Relaxed crystal structures

BaNiAlSi2 (P42/mmc), relaxed in r2SCAN:
{"group": "P4_2/mmc", "cell": {"a": 4.239, "c": 10.694}, "sites": [["Ba", "2c", 0, 0.5, 0], ["Ni", "2e", 0, 0, 0.25], ["Al", "2f", 0.5, 0.5, 0.25], ["Si", "4i", 0, 0.5, 0.3725]]}

BaNiAlSi2 (P4/nmm), relaxed in r2SCAN:
{"group": "P4/nmm", "origin": 2, "cell": {"a": 4.184, "c": 11.59}, "sites": [["Ba", "2c", 0.25, 0.25, 0.7656], ["Si", "2a", 0.75, 0.25, 0], ["Al", "2b", 0.75, 0.25, 0.5], ["Ni", "2c", 0.25, 0.25, 0.0872], ["Si", "2c", 0.25, 0.25, 0.373]]}

SrNiAlSi2 (P4/nmm), relaxed in r2SCAN:
{"group": "P4/nmm", "origin": 2, "cell": {"a": 4.154, "c": 10.217}, "sites": [["Sr", "2c", 0.25, 0.25, 0.7668], ["Si", "2a", 0.75, 0.25, 0], ["Al", "2b", 0.75, 0.25, 0.5], ["Ni", "2c", 0.25, 0.25, 0.112], ["Si", "2c", 0.25, 0.25, 0.3471]]}

BaNiAlSi2 (Pnma), relaxed in r2SCAN:
{"group": "Pnma", "cell": {"a": 9.202, "b": 4.125, "c": 10.925}, "sites": [["Ba", "4c", 0.2549, 0.25, 0.33], ["Al", "4c", 0.0329, 0.25, 0.6221], ["Ni", "4c", 0.0832, 0.25, 0.0421], ["Si", "4c", 0.4493, 0.25, 0.6322], ["Si", "4c", 0.3344, 0.25, 0.0476]]}

BaNiAlSi2 (R-3m), relaxed in r2SCAN:
{"group": "R-3m", "cell": {"a": 3.994, "c": 43.671}, "sites": [["Ba", "6c", 0, 0, 0.4382], ["Al", "6c", 0, 0, 0.3515], ["Ni", "6c", 0, 0, 0.2948], ["Si", "6c", 0, 0, 0.0478], ["Si", "6c", 0, 0, 0.1747]]}

BaNiAlSi2 (P-3m1), relaxed in r2SCAN:
{"group": "P-3m1", "cell": {"a": 4.047, "c": 113.229}, "sites": [["Al", "2d", "1/3", "2/3", 0.0065], ["Al", "2c", 0, 0, 0.021], ["Al", "2d", "2/3", "1/3", 0.0362], ["Al", "2d", "1/3", "2/3", 0.0505], ["Al", "2c", 0, 0, 0.0651], ["Al", "2d", "2/3", "1/3", 0.0797], ["Al", "2d", "1/3", "2/3", 0.0944], ["Al", "2c", 0, 0, 0.1094], ["Ni", "2d", "2/3", "1/3", 0.0149], ["Ni", "2d", "1/3", "2/3", 0.0282], ["Ni", "2c", 0, 0, 0.0431], ["Ni", "2d", "2/3", "1/3", 0.058], ["Ni", "2d", "1/3", "2/3", 0.0724], ["Ni", "2c", 0, 0, 0.0871], ["Ni", "2d", "2/3", "1/3", 0.1015], ["Ni", "2d", "1/3", "2/3", 0.1165], ["Si", "2d", "2/3", "1/3", 0.1219], ["Ba", "2c", 0, 0, 0.1428], ["Ba", "2c", 0, 0, 0.1904], ["Ba", "2c", 0, 0, 0.2381], ["Ba", "2c", 0, 0, 0.2857], ["Ba", "2c", 0, 0, 0.3333], ["Ba", "2c", 0, 0, 0.3809], ["Ba", "2c", 0, 0, 0.4286], ["Ba", "2c", 0, 0, 0.4762], ["Si", "2d", "1/3", "2/3", 0.1635], ["Si", "2d", "1/3", "2/3", 0.2112], ["Si", "2d", "1/3", "2/3", 0.2588], ["Si", "2d", "1/3", "2/3", 0.3064], ["Si", "2d", "1/3", "2/3", 0.354], ["Si", "2d", "1/3", "2/3", 0.4016], ["Si", "2d", "1/3", "2/3", 0.4493], ["Si", "2d", "1/3", "2/3", 0.4969], ["Si", "2d", "2/3", "1/3", 0.1697], ["Si", "2d", "2/3", "1/3", 0.2174], ["Si", "2d", "2/3", "1/3", 0.265], ["Si", "2d", "2/3", "1/3", 0.3126], ["Si", "2d", "2/3", "1/3", 0.3602], ["Si", "2d", "2/3", "1/3", 0.4079], ["Si", "2d", "2/3", "1/3", 0.4555]]}

BaNiAlSi2 (P3m1), relaxed in r2SCAN:
{"group": "P3m1", "cell": {"a": 3.984, "c": 7.625}, "sites": [["Si", "1a", 0, 0, 0], ["Ni", "1c", "2/3", "1/3", 0.0647], ["Al", "1b", "1/3", "2/3", 0.195], ["Si", "1c", "2/3", "1/3", 0.359], ["Ba", "1b", "1/3", "2/3", 0.6876]]}

BaNiAlSi2 (R3m), relaxed in r2SCAN:
{"group": "R3m", "cell": {"a": 4.043, "c": 43.129}, "sites": [["Ba", "3a", 0, 0, 0.437], ["Ba", "3a", 0, 0, 0.5643], ["Al", "3a", 0, 0, 0.3529], ["Si", "3a", 0, 0, 0.6493], ["Ni", "3a", 0, 0, 0.2972], ["Ni", "3a", 0, 0, 0.703], ["Si", "3a", 0, 0, 0.0496], ["Si", "3a", 0, 0, 0.9515], ["Si", "3a", 0, 0, 0.1655], ["Al", "3a", 0, 0, 0.8356]]}

BaNiAlSi2 (Imm2), relaxed in r2SCAN:
{"group": "Imm2", "cell": {"a": 4.349, "b": 4.216, "c": 10.444}, "sites": [["Ba", "2a", 0, 0, 0], ["Ni", "2a", 0, 0, 0.647], ["Si", "2a", 0, 0, 0.4078], ["Al", "2b", 0, 0.5, 0.2534], ["Si", "2b", 0, 0.5, 0.7465]]}

BaNiAlSi2 (P-6m2), relaxed in r2SCAN:
{"group": "P-6m2", "cell": {"a": 3.992, "c": 29.045}, "sites": [["Ba", "1a", 0, 0, 0], ["Si", "2h", "1/3", "2/3", 0.0844], ["Ni", "2i", "2/3", "1/3", 0.0996], ["Al", "2g", 0, 0, 0.1298], ["Al", "2i", "2/3", "1/3", 0.1846], ["Ni", "2g", 0, 0, 0.2151], ["Si", "2h", "1/3", "2/3", 0.2296], ["Ba", "2i", "2/3", "1/3", 0.3145], ["Si", "2h", "1/3", "2/3", 0.3951], ["Si", "2g", 0, 0, 0.4185], ["Ba", "1f", "2/3", "1/3", 0.5]]}

BaNiAlSi2 (R-3m), relaxed in r2SCAN:
{"group": "R-3m", "cell": {"a": 4.001, "c": 44.558}, "sites": [["Ba", "6c", 0, 0, 0.4414], ["Al", "6c", 0, 0, 0.3142], ["Ni", "6c", 0, 0, 0.3696], ["Si", "6c", 0, 0, 0.0477], ["Si", "6c", 0, 0, 0.1595]]}

SrNiAlSi2 (R-3m), relaxed in r2SCAN:
{"group": "R-3m", "cell": {"a": 3.966, "c": 41.284}, "sites": [["Sr", "6c", 0, 0, 0.4386], ["Al", "6c", 0, 0, 0.3523], ["Ni", "6c", 0, 0, 0.2922], ["Si", "6c", 0, 0, 0.0507], ["Si", "6c", 0, 0, 0.1578]]}

BaNiAlSi2 (P-3m1), relaxed in r2SCAN:
{"group": "P-3m1", "cell": {"a": 4.014, "c": 28.942}, "sites": [["Al", "2d", "1/3", "2/3", 0.0255], ["Ni", "2d", "2/3", "1/3", 0.0589], ["Al", "2c", 0, 0, 0.0855], ["Ni", "2d", "1/3", "2/3", 0.1106], ["Si", "2d", "2/3", "1/3", 0.1378], ["Ba", "2c", 0, 0, 0.2175], ["Si", "2d", "2/3", "1/3", 0.3005], ["Si", "2d", "1/3", "2/3", 0.325], ["Ba", "2c", 0, 0, 0.4066], ["Si", "2d", "2/3", "1/3", 0.4881]]}
